Relaxed structures from a DFT study of an O vacancy near the interface of amorphous HfO2 on amorphous InGaZnO4

They can include metastable forms and reference structures, such as a clean host or a free molecule. Learned potentials proposed many of the starting structures, and made any amorphous part.

A reaction's end (Ga20HHf40In20O159Zn20, charge +1), relaxed in r2SCAN:
260
Lattice="11 0 0 0 11 0 0 0 26.3517" pbc="T T T"
O 7.853 1.023 0.049
O 6.054 8.353 0.101
In 1.807 9.312 0.255
O 5.222 0.057 0.424
O 4.555 5.554 0.354
Ga 0.965 4.414 0.746
In 9.463 2.212 0.833
O 3.45 8.147 0.774
O 10.47 5.622 0.915
Zn 5.283 2 0.982
O 0.332 7.985 1.191
Zn 7.047 7.473 1.543
O 7.594 9.755 1.535
O 7.198 5.382 1.723
In 1.895 1.117 1.756
In 4.909 9.51 1.761
In 9.695 9.64 1.852
O 0.754 10.347 1.865
O 1.947 5.557 2.007
Zn 7.3 0.579 2.075
O 0.973 3.003 2.074
In 3.887 6.401 2.08
O 3.701 2.164 2.16
Ga 9.037 5.472 2.162
O 8.841 7.412 2.246
O 6.645 2.38 2.376
O 9.275 0.903 2.617
O 9.269 3.646 2.619
Ga 0.692 6.819 2.565
O 3.226 10.492 2.612
O 5.442 7.713 2.796
Zn 2.939 3.693 3.005
Zn 6.247 4.154 2.991
O 5.824 10.791 3.386
O 4.538 4.848 3.492
Ga 1.722 9.883 3.559
Zn 4.221 0.92 3.659
O 10.453 5.896 3.652
In 0.096 3.833 3.837
O 1.435 8.014 3.769
Zn 8.174 2.471 3.879
O 9.896 9.416 3.949
O 1.207 0.692 4.106
In 9.188 7.524 4.448
In 10.168 0.402 4.627
O 1.971 4.12 4.626
O 7.614 6.07 4.619
In 5.738 7.136 4.766
O 3.673 6.86 4.909
Ga 6.768 10.511 4.875
O 6.743 3.343 5.007
O 10.136 2.638 5.208
O 7.251 8.722 5.205
O 8.118 0.745 5.253
O 3.733 1.814 5.301
O 2.63 9.723 5.253
Ga 2.352 7.932 5.47
In 3.646 4.843 5.601
Ga 7.174 4.852 5.96
In 2.108 0.624 6.13
Zn 5.383 2.134 6.09
H 7.538 8.647 6.136
O 5.895 0.03 6.392
O 5.561 5.682 6.394
O 9.628 7.563 6.523
O 0.037 10.666 6.48
Ga 10.559 3.073 6.966
O 1.535 7.402 7.009
Zn 0.107 8.776 6.965
Ga 7.676 0.959 7.139
O 10.968 4.806 7.402
O 8.262 4.864 7.433
Ga 4.855 9.794 7.477
O 0.945 1.93 7.58
O 3.17 4.526 7.579
Ga 9.63 6.116 7.632
O 6.424 2.261 7.686
Zn 5.336 7.345 7.678
O 3.208 10.722 7.747
O 9.147 2.143 7.787
Zn 1.647 5.67 8.019
O 8.473 10.516 7.972
In 10.389 0.398 8.43
O 7.126 7.314 8.608
O 0.564 9.507 8.859
In 7.731 3.46 8.959
Zn 1.963 2.326 9.145
O 5.725 10.416 9.051
Ga 4.139 4.577 9.234
O 4.455 6.493 9.196
Ga 2.362 10.04 9.245
O 10.219 6.705 9.334
In 7.514 9.212 9.279
Zn 5.402 1.361 9.399
O 3.874 2.706 9.514
O 6.026 4.484 10.002
O 3.582 8.922 10.021
O 2.336 5.442 10.057
Ga 10.852 8.36 10.15
O 2.054 0.506 10.254
O 7.093 1.944 10.274
O 10.033 0.908 10.392
In 6.288 6.598 10.475
Ga 3.121 7.155 10.549
O 9.003 3.966 10.572
O 9.218 9.052 10.623
Ga 9.585 5.7 10.78
O 1.272 2.801 10.92
O 1.356 7.897 11.1
O 6.443 8.758 11.101
Ga 4.892 9.859 11.088
O 4.973 0.692 11.29
In 8.257 0.652 11.366
In 3.313 1.866 11.547
Zn 0.586 0.606 11.56
Ga 1.654 4.452 11.605
O 8.123 6.436 11.594
Zn 6.674 3.306 11.708
O 4.515 6.737 11.847
O 10.959 5.245 11.905
O 3.435 3.95 12.105
In 9.835 3.234 12.441
O 0.23 9.938 12.55
In 8.522 8.438 12.562
O 4.204 9.421 12.771
O 7.891 2.169 12.88
Ga 4.429 5.231 12.872
Ga 1.021 8.327 12.981
O 8.013 10.5 13.029
O 6.144 4.511 13.14
O 10.734 1.547 13.185
O 2.59 1.016 13.302
O 1.982 6.688 13.444
O 10.348 7.487 13.368
Zn 5.484 8.241 13.454
O 1.121 3.91 13.577
Zn 7.723 5.774 13.695
O 7.173 7.601 13.855
O 9.351 4.601 13.98
Zn 10.24 10.707 13.954
Hf 0.193 5.725 14.125
Zn 3.257 10.334 14.132
Hf 1.393 2.123 14.457
Hf 7.394 0.966 14.621
O 4.232 5.515 14.703
O 1.826 8.859 14.731
O 5.629 2.253 15.058
Hf 2.971 7.134 15.256
O 4.691 8.212 15.307
Hf 5.646 4.234 15.386
O 8.94 10.871 15.389
O 0.639 0.312 15.51
O 8.404 2.35 15.721
O 7.32 5.199 15.685
O 6.067 10.83 15.722
O 2.851 2.611 15.834
O 1.631 5.654 15.821
O 0.055 2.787 15.926
O 10.179 6.011 15.913
O 3.323 10.735 16.04
Hf 9.174 4.259 16.189
Hf 4.507 1.257 16.513
Hf 9.975 1.149 16.57
Hf 1.304 9.741 16.704
Hf 5.831 9.028 16.751
O 7.519 8.057 16.925
O 2.395 7.855 17.13
O 10.8 8.262 17.128
O 5.357 4.265 17.32
Hf 0.594 6.41 17.434
Hf 1.76 3.351 17.473
O 10.886 4.34 17.643
O 10.476 10.607 17.835
O 5.087 7.399 17.894
O 5.848 1.459 18.027
O 8.309 4.614 17.966
Hf 6.761 6.11 18.118
Hf 9.045 8.759 18.137
O 9.334 1.995 18.306
O 3.464 2.264 18.252
O 2.255 10.265 18.345
O 2.12 5.138 18.542
O 5.107 9.914 18.512
O 7.972 10.413 18.575
O 1.022 1.991 18.676
Hf 3.55 8.493 18.99
Hf 5.224 3.208 19.122
O 8.13 7.176 19.181
Hf 9.839 3.8 19.302
O 10.609 6.114 19.321
Hf 9.668 0.446 19.642
Hf 6.316 0.246 19.735
Hf 2.549 0.841 19.67
O 5.852 5.29 19.674
O 1.681 7.766 19.691
O 9.993 8.882 19.988
O 6.846 2.494 20.15
O 4.556 1.262 20.367
Hf 1.414 5.76 20.366
O 0.503 0.169 20.617
O 8.658 4.796 20.555
O 4.287 7.599 20.645
O 2.989 9.915 20.613
O 0.446 4.032 20.729
O 9.672 2.23 20.784
O 4.162 3.828 20.751
O 8.12 0.171 20.935
Hf 9.29 6.719 20.893
Hf 0.811 9.115 21.042
O 2.271 1.988 21.388
O 5.992 9.922 21.447
Hf 4.722 5.708 21.542
Hf 7.565 3.522 21.715
O 0.198 7.016 21.759
O 7.922 7.84 21.848
Hf 0.382 2.254 21.869
O 2.586 5.925 21.981
Hf 4.189 9.213 22.225
Hf 4.14 2.321 22.273
O 6.562 5.21 22.252
Hf 7.91 9.784 22.4
O 2.097 8.678 22.62
O 10.094 9.546 22.596
O 4.014 0.209 22.834
O 6.177 2.399 22.852
O 9.024 5.673 22.883
O 5.09 7.394 23.088
O 4.196 4.274 23.153
O 8.704 2.944 23.3
Hf 1.568 6.938 23.44
O 0.61 0.831 23.46
O 0.405 3.415 23.532
Hf 7.336 6.713 23.55
O 8.541 0.112 24.029
O 7.302 8.739 24.134
O 3.29 2.154 24.293
Hf 9.706 4.46 24.396
Hf 10.429 10.423 24.382
O 6.14 0.272 24.511
Hf 7.309 1.985 24.563
O 0.147 6.039 24.641
O 3.962 9.248 24.566
O 2.994 6.287 24.718
Hf 4.144 0.237 24.841
O 5.983 5.824 24.821
O 0.646 8.649 24.932
Hf 1.192 2.106 24.988
Hf 4.021 4.259 25.103
Hf 4.634 7.37 25.226
O 8.572 6.34 25.295
O 5.61 3.002 25.682
O 8.267 3.582 25.688
Hf 7.272 10.018 25.778
O 10.801 0.864 25.941
Hf 10.225 7.298 25.925
O 10.797 3.39 25.979
O 2.297 3.69 26.026
O 9.336 9.27 25.962
O 2.386 0.38 26.075
Zn 6.798 4.792 26.267

A reaction's end (Ga20HHf40In20O159Zn20, charge +1), relaxed in r2SCAN:
260
Lattice="11 0 0 0 11 0 0 0 26.3517" pbc="T T T"
O 7.897 1.083 0.066
O 6.041 8.415 0.075
In 1.713 9.386 0.202
O 4.431 5.675 0.39
O 5.171 0.16 0.474
Ga 0.872 4.319 0.682
O 3.421 8.316 0.65
In 9.59 2.114 0.915
O 10.424 5.595 0.916
Zn 5.209 2.081 1.024
O 0.267 7.97 1.175
Zn 6.97 7.438 1.506
O 7.571 9.793 1.525
O 7.16 5.38 1.7
In 4.923 9.595 1.777
O 0.704 2.834 1.908
O 1.892 5.309 1.947
In 9.651 9.523 1.877
In 1.886 1.093 1.983
In 3.636 6.62 2.032
O 0.788 10.279 1.985
Zn 7.269 0.643 2.065
Ga 8.994 5.439 2.233
O 3.654 2.255 2.298
O 8.763 7.405 2.256
O 6.556 2.441 2.425
Ga 0.645 6.659 2.461
O 9.254 0.783 2.632
O 9.219 3.587 2.611
O 5.333 7.75 2.712
O 3.24 10.496 2.794
Zn 3.024 3.892 3.02
Zn 6.164 4.234 3
O 2.062 7.62 3.214
Ga 1.803 9.422 3.373
O 5.864 10.856 3.411
O 4.531 5.17 3.63
O 10.44 5.857 3.634
Zn 4.297 0.967 3.725
In 0.142 3.661 3.813
Zn 8.153 2.477 3.918
O 10.163 9.245 3.944
O 1.016 1.224 4.126
O 7.636 5.867 4.49
In 9.062 7.515 4.489
In 10.171 0.291 4.552
O 1.999 4.196 4.633
In 5.776 7.052 4.609
Ga 6.839 10.32 4.845
O 6.682 3.222 5.047
O 7.204 8.563 4.972
O 1.978 9.676 5.175
O 8.164 0.624 5.253
O 9.929 2.851 5.256
O 3.72 1.627 5.442
O 3.853 7.285 5.524
In 3.506 5.167 5.678
Ga 7.23 4.738 5.899
In 1.914 0.718 5.972
Zn 5.376 2.126 6.121
O 5.63 5.592 6.331
Ga 2.696 8.424 6.294
O 5.955 10.986 6.353
O 9.671 7.495 6.521
O 10.933 10.731 6.509
Zn 0.013 8.808 6.919
Ga 10.509 3.138 6.972
Ga 7.727 0.925 7.104
H 5.369 8.446 7.121
O 1.537 7.511 7.343
O 8.242 4.843 7.429
O 0.944 1.978 7.537
Ga 5.016 9.947 7.543
O 3.138 10.024 7.471
O 3.145 4.617 7.631
O 10.938 4.817 7.572
O 6.445 2.185 7.72
Ga 9.577 6.128 7.704
O 9.15 2.142 7.813
Zn 5.691 6.872 7.758
O 8.466 10.549 8.099
Zn 1.59 5.703 8.178
In 10.396 0.446 8.471
O 7.319 7.193 8.756
O 0.498 9.544 8.88
In 7.752 3.437 8.969
Zn 2.004 2.346 9.077
O 5.738 10.428 9.119
Ga 2.328 9.887 9.224
Ga 4.144 4.579 9.28
O 4.534 6.475 9.252
In 7.569 9.157 9.319
O 10.217 6.731 9.397
Zn 5.485 1.406 9.451
O 3.916 2.7 9.471
O 6.055 4.46 10.035
O 3.624 8.892 10.038
O 2.146 0.479 10.06
O 2.386 5.435 10.137
Ga 10.847 8.379 10.179
O 7.161 1.93 10.317
O 10.104 0.971 10.436
O 8.994 3.982 10.597
In 6.328 6.559 10.612
Ga 3.158 7.146 10.603
O 9.23 9.095 10.697
Ga 9.609 5.699 10.823
O 1.376 2.75 10.902
O 1.387 7.926 11.087
O 6.444 8.734 11.094
Ga 4.909 9.851 11.114
O 5.013 0.686 11.307
In 8.334 0.62 11.385
Zn 0.698 0.642 11.533
In 3.358 1.853 11.509
Zn 6.711 3.291 11.737
Ga 1.693 4.402 11.657
O 8.174 6.44 11.683
O 10.991 5.201 11.916
O 4.536 6.729 11.905
O 3.505 3.916 12.098
In 9.815 3.222 12.459
O 0.301 9.966 12.523
In 8.561 8.449 12.639
O 4.215 9.417 12.786
O 7.923 2.151 12.898
Ga 4.447 5.206 12.909
Ga 1.065 8.339 12.981
O 7.969 10.488 13.034
O 6.175 4.515 13.15
O 2.576 0.989 13.237
O 10.786 1.574 13.178
O 2.013 6.691 13.44
O 10.396 7.497 13.367
Zn 5.5 8.259 13.498
O 1.212 3.923 13.578
Zn 7.745 5.777 13.733
O 7.184 7.609 13.891
O 9.39 4.599 13.99
Zn 10.35 10.737 13.956
Hf 0.225 5.72 14.132
Zn 3.264 10.341 14.141
Hf 1.448 2.127 14.454
Hf 7.425 0.946 14.629
O 4.248 5.5 14.729
O 1.845 8.859 14.732
O 5.659 2.244 15.066
Hf 2.987 7.132 15.267
O 4.701 8.211 15.327
Hf 5.666 4.22 15.408
O 9.007 10.877 15.352
O 0.691 0.319 15.501
O 8.441 2.346 15.716
O 7.342 5.184 15.677
O 6.103 10.818 15.734
O 2.899 2.617 15.822
O 1.644 5.649 15.821
O 0.104 2.797 15.905
O 10.195 6.013 15.909
O 3.349 10.741 16.036
Hf 9.193 4.257 16.197
Hf 4.536 1.252 16.524
Hf 10.017 1.16 16.561
Hf 1.309 9.734 16.715
Hf 5.848 9.025 16.774
O 7.525 8.034 16.923
O 2.4 7.851 17.129
O 10.808 8.256 17.123
O 5.381 4.272 17.337
Hf 0.6 6.408 17.442
Hf 1.778 3.353 17.464
O 10.892 4.33 17.641
O 10.494 10.603 17.808
O 5.093 7.397 17.907
O 5.867 1.467 18.034
O 8.313 4.613 17.962
Hf 6.757 6.102 18.14
Hf 9.047 8.748 18.132
O 3.478 2.271 18.247
O 9.341 1.985 18.284
O 2.267 10.261 18.34
O 2.12 5.14 18.542
O 5.109 9.919 18.513
O 7.969 10.399 18.549
O 1.036 1.974 18.634
Hf 3.553 8.493 19.004
Hf 5.223 3.21 19.145
O 8.125 7.178 19.191
Hf 9.838 3.784 19.3
O 10.6 6.118 19.313
Hf 9.677 0.426 19.627
Hf 6.321 0.249 19.737
Hf 2.558 0.842 19.669
O 5.853 5.286 19.694
O 1.675 7.767 19.682
O 9.988 8.912 19.969
O 6.847 2.501 20.164
O 4.562 1.273 20.362
Hf 1.401 5.758 20.366
O 8.651 4.783 20.545
O 0.516 0.162 20.597
O 4.277 7.597 20.649
O 2.994 9.924 20.61
O 9.702 2.203 20.743
O 0.44 4.027 20.716
O 4.156 3.834 20.767
O 8.12 0.167 20.913
Hf 9.27 6.702 20.9
Hf 0.804 9.118 21.03
O 2.27 1.986 21.377
O 5.99 9.928 21.438
Hf 4.693 5.719 21.565
Hf 7.54 3.544 21.727
O 0.174 7.015 21.746
O 7.907 7.832 21.848
Hf 0.38 2.24 21.867
O 2.563 5.934 21.981
Hf 4.181 9.241 22.242
Hf 4.129 2.33 22.296
O 6.529 5.217 22.275
Hf 7.903 9.776 22.382
O 2.079 8.686 22.607
O 10.076 9.546 22.565
O 4.043 0.238 22.833
O 6.167 2.428 22.879
O 8.976 5.659 22.865
O 5.085 7.412 23.088
O 8.741 2.88 23.224
O 4.163 4.287 23.181
Hf 1.532 6.951 23.437
O 0.603 0.808 23.454
O 0.423 3.398 23.51
Hf 7.286 6.728 23.564
O 8.523 0.117 24.026
O 7.285 8.768 24.118
O 3.261 2.128 24.283
Hf 9.696 4.42 24.325
Hf 10.401 10.407 24.363
O 3.959 9.294 24.501
O 6.131 0.309 24.571
Hf 7.332 2.001 24.559
O 0.111 6.018 24.622
O 2.959 6.336 24.701
Hf 4.138 0.268 24.867
O 5.917 5.86 24.857
O 0.608 8.631 24.895
Hf 1.199 2.052 24.998
Hf 3.985 4.332 25.134
Hf 4.593 7.434 25.24
O 8.514 6.395 25.277
O 8.192 3.656 25.533
O 5.545 3.07 25.734
Hf 7.293 10.036 25.78
O 10.833 0.757 25.948
O 10.71 3.32 25.896
Hf 10.181 7.269 25.901
O 2.245 3.687 25.968
O 9.32 9.261 25.954
O 2.397 0.418 26.151
Zn 6.783 4.797 26.25

A reaction's end (Ga20HHf40In20O159Zn20, charge +1), relaxed in r2SCAN:
260
Lattice="11 0 0 0 11 0 0 0 26.3517" pbc="T T T"
O 7.893 1.129 0.09
O 6.025 8.447 0.103
In 1.681 9.392 0.233
O 4.39 5.673 0.438
O 5.203 0.136 0.472
O 3.415 8.351 0.62
Ga 0.786 4.37 0.667
In 9.616 2.089 0.941
O 10.31 5.591 0.87
Zn 5.227 2.059 0.969
O 0.197 7.969 1.181
Zn 6.967 7.49 1.505
O 7.642 9.801 1.521
O 7.134 5.418 1.673
In 4.882 9.604 1.805
In 1.903 1.084 1.938
O 0.679 2.837 1.939
O 1.811 5.423 1.912
In 9.693 9.523 1.901
O 0.779 10.299 1.936
In 3.568 6.705 2.015
Zn 7.277 0.612 2.085
O 3.641 2.273 2.194
Ga 8.955 5.509 2.244
O 8.719 7.437 2.334
O 6.475 2.366 2.496
O 9.159 3.654 2.639
Ga 0.661 6.81 2.553
O 9.235 0.882 2.733
Zn 2.937 3.954 2.741
O 5.295 7.72 2.726
O 3.276 10.545 2.832
Zn 6.163 4.199 2.858
O 2.062 7.822 3.19
O 5.886 10.826 3.41
Zn 4.381 1.08 3.643
O 10.457 5.925 3.641
Ga 1.777 9.653 3.6
O 4.563 4.936 3.652
In 0.019 3.805 3.765
Zn 8.126 2.438 3.891
O 10.222 9.263 3.969
O 1.248 0.62 4.148
O 1.934 4.017 4.425
O 7.737 5.809 4.482
In 5.821 6.868 4.52
In 10.192 0.324 4.64
In 9.07 7.561 4.552
Ga 6.784 10.239 4.889
O 7.152 8.476 5.013
O 10.154 2.603 5.21
O 6.798 3.186 5.152
O 8.136 0.526 5.308
O 3.718 6.873 5.33
O 3.798 1.939 5.372
O 2.219 9.482 5.449
In 3.638 4.136 5.522
Ga 7.284 4.76 5.952
H 4.109 6.319 6.034
In 2.056 0.594 6.125
Zn 5.555 1.912 6.111
O 5.777 10.894 6.285
O 5.719 5.694 6.35
O 9.908 7.483 6.485
Ga 3.147 8.248 6.46
O 0.004 10.704 6.533
Zn 0.356 8.769 6.827
Ga 10.644 3.052 6.943
Ga 7.861 0.914 7.137
O 0.113 4.77 7.391
O 8.377 4.832 7.432
O 3.325 4.514 7.505
O 1.821 7.516 7.494
Ga 4.839 9.828 7.505
O 1.048 1.944 7.57
Ga 9.772 6.072 7.612
O 6.532 2.086 7.747
Zn 5.564 7.145 7.693
O 9.249 2.133 7.802
O 3.17 10.743 7.755
Zn 1.783 5.637 8.027
O 8.541 10.53 8.109
In 10.46 0.379 8.502
O 7.211 7.278 8.662
O 0.592 9.539 8.886
In 7.806 3.412 8.962
O 5.767 10.331 9.009
Zn 2.031 2.28 9.166
Ga 4.231 4.524 9.224
O 4.518 6.451 9.174
O 10.258 6.662 9.337
In 7.584 9.176 9.308
Ga 2.375 10.005 9.291
Zn 5.492 1.299 9.411
O 3.949 2.663 9.507
O 6.101 4.461 9.962
O 2.425 5.367 10.042
O 3.636 8.894 10.007
Ga 10.907 8.31 10.104
O 2.125 0.481 10.294
O 7.144 1.931 10.319
O 10.091 0.94 10.45
In 6.334 6.566 10.524
Ga 3.159 7.113 10.498
O 9.046 3.941 10.589
O 9.29 9.014 10.642
Ga 9.636 5.671 10.788
O 1.335 2.762 10.93
O 1.411 7.866 11.075
O 6.489 8.73 11.108
Ga 4.922 9.79 11.122
O 5.027 0.62 11.264
In 8.31 0.624 11.393
Zn 0.654 0.594 11.595
In 3.396 1.835 11.557
Ga 1.717 4.413 11.604
O 8.178 6.409 11.609
Zn 6.745 3.291 11.727
O 4.541 6.705 11.812
O 0.027 5.219 11.894
O 3.499 3.912 12.111
In 9.897 3.199 12.437
In 8.598 8.418 12.581
O 0.298 9.923 12.571
O 4.246 9.376 12.805
O 7.951 2.146 12.904
Ga 4.461 5.224 12.87
Ga 1.081 8.301 12.966
O 8.048 10.469 13.047
O 6.18 4.506 13.118
O 10.8 1.533 13.214
O 2.667 1 13.315
O 2.036 6.676 13.449
O 10.41 7.462 13.357
Zn 5.559 8.258 13.523
O 1.194 3.897 13.571
Zn 7.772 5.745 13.676
O 7.235 7.579 13.857
O 9.414 4.58 13.966
Zn 10.319 10.689 13.983
Hf 0.246 5.701 14.12
Zn 3.294 10.309 14.158
Hf 1.464 2.116 14.461
Hf 7.45 0.955 14.637
O 4.275 5.521 14.695
O 1.865 8.845 14.741
O 5.679 2.252 15.067
Hf 3.004 7.129 15.272
O 4.726 8.21 15.34
Hf 5.673 4.23 15.391
O 9.005 10.873 15.397
O 0.702 0.31 15.521
O 7.359 5.171 15.636
O 8.466 2.348 15.719
O 6.112 10.83 15.734
O 2.914 2.625 15.833
O 1.667 5.64 15.832
O 0.132 2.797 15.925
O 10.213 6.01 15.894
O 3.375 10.727 16.06
Hf 9.195 4.267 16.182
Hf 4.54 1.264 16.519
Hf 10.036 1.166 16.575
Hf 1.32 9.728 16.716
Hf 5.847 9.05 16.787
O 7.522 8.052 16.927
O 2.408 7.851 17.14
O 10.809 8.262 17.124
O 5.393 4.299 17.328
Hf 0.601 6.411 17.433
Hf 1.778 3.364 17.461
O 10.891 4.343 17.645
O 10.486 10.606 17.832
O 8.312 4.638 17.948
O 5.093 7.419 17.923
O 5.864 1.486 18.037
Hf 6.749 6.121 18.147
Hf 9.048 8.767 18.131
O 9.339 2 18.287
O 3.478 2.289 18.255
O 2.26 10.271 18.35
O 5.105 9.939 18.532
O 1.036 1.982 18.634
O 2.117 5.15 18.552
O 7.961 10.412 18.564
Hf 3.548 8.51 19.005
Hf 5.217 3.232 19.14
O 8.117 7.199 19.195
Hf 9.829 3.806 19.296
O 10.598 6.135 19.313
Hf 9.664 0.447 19.633
Hf 6.312 0.27 19.741
Hf 2.554 0.861 19.67
O 5.844 5.306 19.698
O 1.674 7.784 19.695
O 9.981 8.906 19.981
O 6.842 2.529 20.162
O 4.559 1.296 20.37
Hf 1.391 5.772 20.367
O 8.642 4.812 20.538
O 0.501 0.18 20.609
O 2.983 9.945 20.619
O 9.695 2.225 20.737
O 0.428 4.044 20.725
O 4.27 7.619 20.656
O 4.15 3.853 20.771
O 8.11 0.19 20.926
Hf 9.265 6.733 20.895
Hf 0.801 9.134 21.03
O 2.262 2.005 21.382
O 5.98 9.95 21.447
Hf 4.679 5.739 21.568
Hf 7.538 3.571 21.721
O 0.165 7.033 21.756
Hf 0.37 2.253 21.868
O 7.901 7.856 21.86
O 2.553 5.953 21.986
Hf 4.176 9.262 22.238
Hf 4.12 2.361 22.3
O 6.513 5.235 22.28
Hf 7.89 9.801 22.392
O 2.069 8.706 22.614
O 10.059 9.561 22.577
O 4.028 0.271 22.837
O 6.166 2.459 22.881
O 8.956 5.669 22.865
O 5.07 7.423 23.082
O 8.758 2.876 23.198
O 4.147 4.311 23.193
Hf 1.523 6.972 23.439
O 0.597 0.826 23.464
O 0.428 3.413 23.517
Hf 7.257 6.752 23.554
O 8.515 0.137 24.042
O 7.228 8.801 24.119
O 3.255 2.165 24.306
Hf 9.693 4.427 24.3
Hf 10.399 10.412 24.369
Hf 7.342 2.023 24.542
O 3.976 9.316 24.48
O 6.127 0.351 24.578
O 0.098 6.024 24.618
O 2.95 6.363 24.716
Hf 4.135 0.285 24.861
O 5.877 5.891 24.868
O 0.609 8.638 24.905
Hf 1.194 2.068 25.002
Hf 3.957 4.354 25.149
Hf 4.58 7.469 25.234
O 8.465 6.458 25.264
O 8.164 3.704 25.474
O 5.539 3.109 25.737
Hf 7.287 10.062 25.782
O 10.677 3.311 25.898
Hf 10.152 7.277 25.882
O 9.309 9.271 25.923
O 10.838 0.763 25.959
O 2.204 3.726 26.003
O 2.406 0.426 26.142
Zn 6.785 4.838 26.216
